Relaxed structures: F-43m SiC(111)B on Pn-3m Cu2O(111)

4 cells of SiC(111)B on 1 of Cu2O(111), with [1-10] along [10-1]; the film is strained by −2.5% and −2.5% in the plane and +0.6% along its normal. The learned potential PET-MAD placed the film on the substrate, for up to three pairs of terminations. DFT then relaxed up to 6 Å on each side of the interface, with the rest of the substrate held and the rest of the film rigid, and the same atoms of each slab alone.

The interface (36 C, 36 Cu, 18 O and 36 Si atoms), relaxed in r2SCAN+rVV10:
126
Lattice="5.996 0 0 -2.998 5.1927 0 0 0 57.6" pbc="T T F"
O 2.999 1.243 7.184
Cu 1.519 0.443 7.838
Cu 4.487 0.474 7.855
Cu 2.973 2.923 7.85
Cu 0.066 2.376 8.067
O 2.997 4.707 8.341
O -0.016 3.453 9.63
Cu 3.002 4.97 10.179
Cu -0.008 5.177 10.208
Cu -1.496 2.603 10.295
Cu 1.473 2.617 10.302
O 2.985 1.713 10.816
O 0 0 12.014
Cu 0 1.731 12.626
Cu 2.998 1.731 12.626
Cu -1.499 4.327 12.626
Cu 1.499 4.327 12.626
O 0 3.462 13.238
O 2.998 1.731 14.462
Cu 1.499 0.865 15.074
Cu 4.497 0.865 15.074
Cu 0 3.462 15.074
Cu 2.998 3.462 15.074
O 0 0 15.686
O 0 3.462 16.909
Cu 0 0 17.521
Cu 2.998 0 17.521
Cu -1.499 2.596 17.521
Cu 1.499 2.596 17.521
O 2.998 1.731 18.133
O 0 0 19.357
Cu 0 1.731 19.969
Cu 2.998 1.731 19.969
Cu -1.499 4.327 19.969
Cu 1.499 4.327 19.969
O 0 3.462 20.581
O 2.998 1.731 21.805
Cu 1.499 0.865 22.417
Cu 4.497 0.865 22.417
Cu 0 3.462 22.417
Cu 2.998 3.462 22.417
O 0.003 0.001 22.926
O -0.041 3.438 24.261
Cu 2.769 5.06 24.71
Cu 4.363 2.518 24.806
Cu 2.945 0.023 24.913
Cu 1.493 2.538 24.913
O 2.935 1.694 25.789
O 2.664 4.999 26.504
Cu -0.127 1.616 26.753
Cu -1.661 4.273 26.754
O -0.107 3.398 27.371
Cu 3.261 1.881 27.766
Cu 1.926 4.569 28.151
Si -0.854 2.965 28.805
C 3.394 1.955 29.811
C 0.266 1.989 29.945
C -1.139 4.423 29.945
C 1.836 4.518 30.042
Si 1.827 1.051 30.355
Si 4.827 1.03 30.616
Si 3.309 3.659 30.616
Si 0.397 3.687 30.736
C 1.832 1.054 32.361
C 4.817 1.063 32.488
C 3.333 3.634 32.488
C 0.334 3.65 32.557
Si 0.337 0.191 33.092
Si 3.315 0.205 33.119
Si -1.173 2.781 33.143
Si 1.838 2.763 33.119
C 0.331 0.187 35
C 3.329 0.187 35
C -1.168 2.783 35
C 1.83 2.783 35
Si 0.331 1.918 35.649
Si 3.329 1.918 35.649
Si -1.168 4.514 35.649
Si 1.83 4.514 35.649
C 0.331 1.918 37.527
C 3.329 1.918 37.527
C -1.168 4.514 37.527
C 1.83 4.514 37.527
Si 1.83 1.052 38.175
Si 4.828 1.052 38.175
Si 0.331 3.649 38.175
Si 3.329 3.649 38.175
C 1.83 1.052 40.053
C 4.828 1.052 40.053
C 0.331 3.649 40.053
C 3.329 3.649 40.053
Si 0.331 0.187 40.701
Si 3.329 0.187 40.701
Si -1.168 2.783 40.701
Si 1.83 2.783 40.701
C 0.331 0.187 42.579
C 3.329 0.187 42.579
C -1.168 2.783 42.579
C 1.83 2.783 42.579
Si 0.331 1.918 43.228
Si 3.329 1.918 43.228
Si -1.168 4.514 43.228
Si 1.83 4.514 43.228
C 0.331 1.918 45.106
C 3.329 1.918 45.106
C -1.168 4.514 45.106
C 1.83 4.514 45.106
Si 1.83 1.052 45.754
Si 4.828 1.052 45.754
Si 0.331 3.649 45.754
Si 3.329 3.649 45.754
C 1.835 1.054 47.642
C 4.824 1.053 47.641
C 0.332 3.648 47.637
C 3.329 3.643 47.642
Si 0.331 0.186 48.217
Si 3.329 0.195 48.303
Si -1.176 2.777 48.3
Si 1.84 2.777 48.302
C 0.33 0.183 50.209
C 3.329 0.201 50.183
C -1.183 2.771 50.181
C 1.85 2.768 50.184
Si 0.333 1.956 50.492
Si -1.132 4.49 50.493
Si 1.793 4.489 50.494

The strained slab of F-43m SiC(111)B alone (36 C and 36 Si atoms), relaxed in r2SCAN+rVV10:
72
Lattice="5.996 0 0 -2.998 5.1927 0 0 0 34.56" pbc="T T F"
Si 1.748 2.733 6.593
C 0.328 1.913 7.472
C 3.169 1.913 7.472
C 1.748 4.374 7.472
C -1.25 4.464 7.531
Si 4.747 1.002 7.871
Si 1.748 0.897 8.197
Si 0.158 3.652 8.197
Si 3.339 3.652 8.197
C 4.746 1.002 9.893
C 1.748 1.011 10.055
C 0.257 3.594 10.055
C 3.24 3.594 10.055
Si 0.234 0.146 10.648
Si 3.263 0.146 10.648
Si -1.25 2.716 10.648
Si 1.749 2.733 10.677
C 0.249 0.137 12.538
C 3.247 0.137 12.538
C -1.25 2.733 12.538
C 1.748 2.733 12.538
Si 0.25 1.868 13.187
Si 3.247 1.868 13.187
Si -1.25 4.464 13.187
Si 1.748 4.464 13.187
C 0.249 1.868 15.064
C 3.247 1.868 15.064
C -1.25 4.464 15.064
C 1.748 4.464 15.064
Si 1.748 1.002 15.713
Si 4.746 1.002 15.713
Si 0.25 3.599 15.713
Si 3.247 3.599 15.713
C 1.748 1.002 17.591
C 4.746 1.002 17.591
C 0.249 3.599 17.591
C 3.247 3.599 17.591
Si 0.249 0.137 18.239
Si 3.247 0.137 18.239
Si -1.25 2.733 18.239
Si 1.748 2.733 18.239
C 0.249 0.137 20.117
C 3.247 0.137 20.117
C -1.25 2.733 20.117
C 1.748 2.733 20.117
Si 0.25 1.868 20.766
Si 3.247 1.868 20.766
Si -1.25 4.464 20.766
Si 1.748 4.464 20.766
C 0.249 1.868 22.643
C 3.247 1.868 22.643
C -1.25 4.464 22.643
C 1.748 4.464 22.643
Si 1.748 1.002 23.292
Si 4.746 1.002 23.292
Si 0.25 3.599 23.292
Si 3.247 3.599 23.292
C 1.754 1.004 25.179
C 4.742 1.003 25.179
C 0.25 3.598 25.174
C 3.248 3.593 25.179
Si 0.25 0.136 25.755
Si 3.248 0.145 25.84
Si -1.258 2.727 25.838
Si 1.758 2.727 25.84
C 0.248 0.133 27.747
C 3.247 0.151 27.721
C -1.264 2.721 27.718
C 1.769 2.718 27.722
Si 0.251 1.906 28.03
Si -1.214 4.44 28.031
Si 1.712 4.439 28.032

The interface (36 C, 36 Cu, 18 O and 36 Si atoms), relaxed in r2SCAN+rVV10:
126
Lattice="5.996 0 0 -2.998 5.1927 0 0 0 57.6" pbc="T T F"
O 2.999 1.243 6.938
Cu 1.519 0.443 7.592
Cu 4.487 0.474 7.608
Cu 2.973 2.923 7.604
Cu 0.066 2.376 7.821
O 2.997 4.707 8.094
O -0.016 3.453 9.383
Cu 3.002 4.97 9.933
Cu -1.496 2.603 10.049
Cu -0.008 5.177 9.962
Cu 1.473 2.617 10.055
O 2.985 1.713 10.569
O 0 0 11.767
Cu 0 1.731 12.379
Cu 2.998 1.731 12.379
Cu -1.499 4.327 12.379
Cu 1.499 4.327 12.379
O 0 3.462 12.991
O 2.998 1.731 14.215
Cu 1.499 0.865 14.827
Cu 4.497 0.865 14.827
Cu 0 3.462 14.827
Cu 2.998 3.462 14.827
O 0 0 15.439
O 0 3.462 16.663
Cu 0 0 17.275
Cu 2.998 0 17.275
Cu -1.499 2.596 17.275
Cu 1.499 2.596 17.275
O 2.998 1.731 17.887
O 0 0 19.111
Cu 0 1.731 19.723
Cu 2.998 1.731 19.723
Cu -1.499 4.327 19.723
Cu 1.499 4.327 19.723
O 0 3.462 20.335
O 2.998 1.731 21.559
Cu 1.499 0.865 22.171
Cu 4.497 0.865 22.171
Cu 0 3.462 22.171
Cu 2.998 3.462 22.171
O 0 0 22.723
O 0 3.483 24.008
Cu 2.998 5.191 24.538
Cu -1.503 2.626 24.643
Cu 1.504 2.626 24.644
Cu 2.999 0.014 24.66
O 2.998 1.749 25.26
O 0 0.038 26.335
Cu 0.003 1.776 26.87
Cu 2.997 1.988 27.116
Cu -1.508 4.397 27.068
Cu 1.507 4.398 27.068
O 0 3.441 27.552
C 2.998 2.201 29.007
C -1.536 4.8 29.073
C 1.535 4.8 29.073
Si 0 3.893 29.527
Si 2.998 3.909 29.642
Si 1.506 1.319 29.669
Si 4.489 1.319 29.669
C 1.494 1.301 31.543
C 4.502 1.301 31.544
C 0 3.869 31.488
C 2.998 3.892 31.545
Si 2.998 0.412 32.142
Si 0 0.426 32.179
Si -1.495 3.033 32.172
Si 1.495 3.033 32.172
C 2.998 0.425 34.042
C 0 0.43 34.059
C -1.498 3.027 34.057
C 1.497 3.027 34.057
Si 0 2.16 34.694
Si 2.998 2.16 34.694
Si -1.499 4.756 34.694
Si 1.499 4.756 34.694
C 0 2.16 36.572
C 2.998 2.16 36.572
C -1.499 4.756 36.572
C 1.499 4.756 36.572
Si 1.499 1.294 37.22
Si 4.497 1.294 37.22
Si 0 3.891 37.22
Si 2.998 3.891 37.22
C 1.499 1.294 39.098
C 4.497 1.294 39.098
C 0 3.891 39.098
C 2.998 3.891 39.098
Si 0 0.429 39.746
Si 2.998 0.429 39.746
Si -1.499 3.025 39.746
Si 1.499 3.025 39.746
C 0 0.429 41.624
C 2.998 0.429 41.624
C -1.499 3.025 41.624
C 1.499 3.025 41.624
Si 0 2.16 42.273
Si 2.998 2.16 42.273
Si -1.499 4.756 42.273
Si 1.499 4.756 42.273
C 0 2.16 44.151
C 2.998 2.16 44.151
C -1.499 4.756 44.151
C 1.499 4.756 44.151
Si 1.499 1.294 44.799
Si 4.497 1.294 44.799
Si 0 3.891 44.799
Si 2.998 3.891 44.799
C 1.499 1.294 46.722
C 4.496 1.273 46.678
C 0.017 3.9 46.678
C 2.981 3.899 46.678
Si -1.499 3.024 47.194
Si -0.005 0.425 47.354
Si 3.003 0.425 47.356
Si 1.5 3.032 47.355
C -1.498 3.026 48.969
C -0.014 0.42 49.312
C 3.014 0.419 49.316
C 1.5 3.043 49.311
Si -0.052 2.192 49.789
Si 3.052 2.193 49.791
Si -1.499 4.695 49.793
Si 1.501 4.756 50.059
C -1.499 3.026 50.709

The strained slab of F-43m SiC(111)B alone (36 C and 36 Si atoms), relaxed in r2SCAN+rVV10:
72
Lattice="5.996 0 0 -2.998 5.1927 0 0 0 35.84" pbc="T T F"
C 2.997 2.183 7.132
C -1.512 4.757 7.133
C 1.508 4.759 7.137
Si 1.536 1.282 7.631
Si 4.46 1.284 7.633
Si -0.002 3.939 7.632
Si 2.997 3.899 7.622
C 1.485 1.311 9.544
C 4.513 1.312 9.545
C 0.001 3.88 9.545
C 2.999 3.898 9.58
Si 0.001 0.432 10.188
Si 2.999 0.436 10.154
Si -1.502 3.036 10.189
Si 1.504 3.036 10.189
C 0.001 0.439 12.078
C 2.999 0.437 12.058
C -1.496 3.032 12.078
C 1.498 3.031 12.078
Si 0.001 2.167 12.711
Si 2.999 2.167 12.711
Si -1.498 4.764 12.711
Si 1.5 4.764 12.711
C 0.001 2.167 14.589
C 2.999 2.167 14.589
C -1.498 4.764 14.589
C 1.5 4.764 14.589
Si 1.5 1.302 15.237
Si 4.498 1.302 15.237
Si 0.001 3.898 15.237
Si 2.999 3.898 15.237
C 1.5 1.302 17.115
C 4.498 1.302 17.115
C 0.001 3.898 17.115
C 2.999 3.898 17.115
Si 0.001 0.436 17.763
Si 2.999 0.436 17.763
Si -1.498 3.033 17.763
Si 1.5 3.033 17.763
C 0.001 0.436 19.641
C 2.999 0.436 19.641
C -1.498 3.033 19.641
C 1.5 3.033 19.641
Si 0.001 2.167 20.29
Si 2.999 2.167 20.29
Si -1.498 4.764 20.29
Si 1.5 4.764 20.29
C 0.001 2.167 22.168
C 2.999 2.167 22.168
C -1.498 4.764 22.168
C 1.5 4.764 22.168
Si 1.5 1.302 22.816
Si 4.498 1.302 22.816
Si 0.001 3.898 22.816
Si 2.999 3.898 22.816
C 1.5 1.302 24.739
C 4.497 1.281 24.695
C 0.018 3.908 24.695
C 2.982 3.907 24.695
Si -1.498 3.031 25.211
Si -0.004 0.433 25.371
Si 3.004 0.433 25.373
Si 1.501 3.039 25.372
C -1.497 3.034 26.986
C -0.013 0.427 27.329
C 3.015 0.427 27.333
C 1.501 3.051 27.328
Si -0.051 2.2 27.806
Si 3.053 2.2 27.808
Si -1.498 4.702 27.81
Si 1.502 4.764 28.076
C -1.498 3.034 28.726
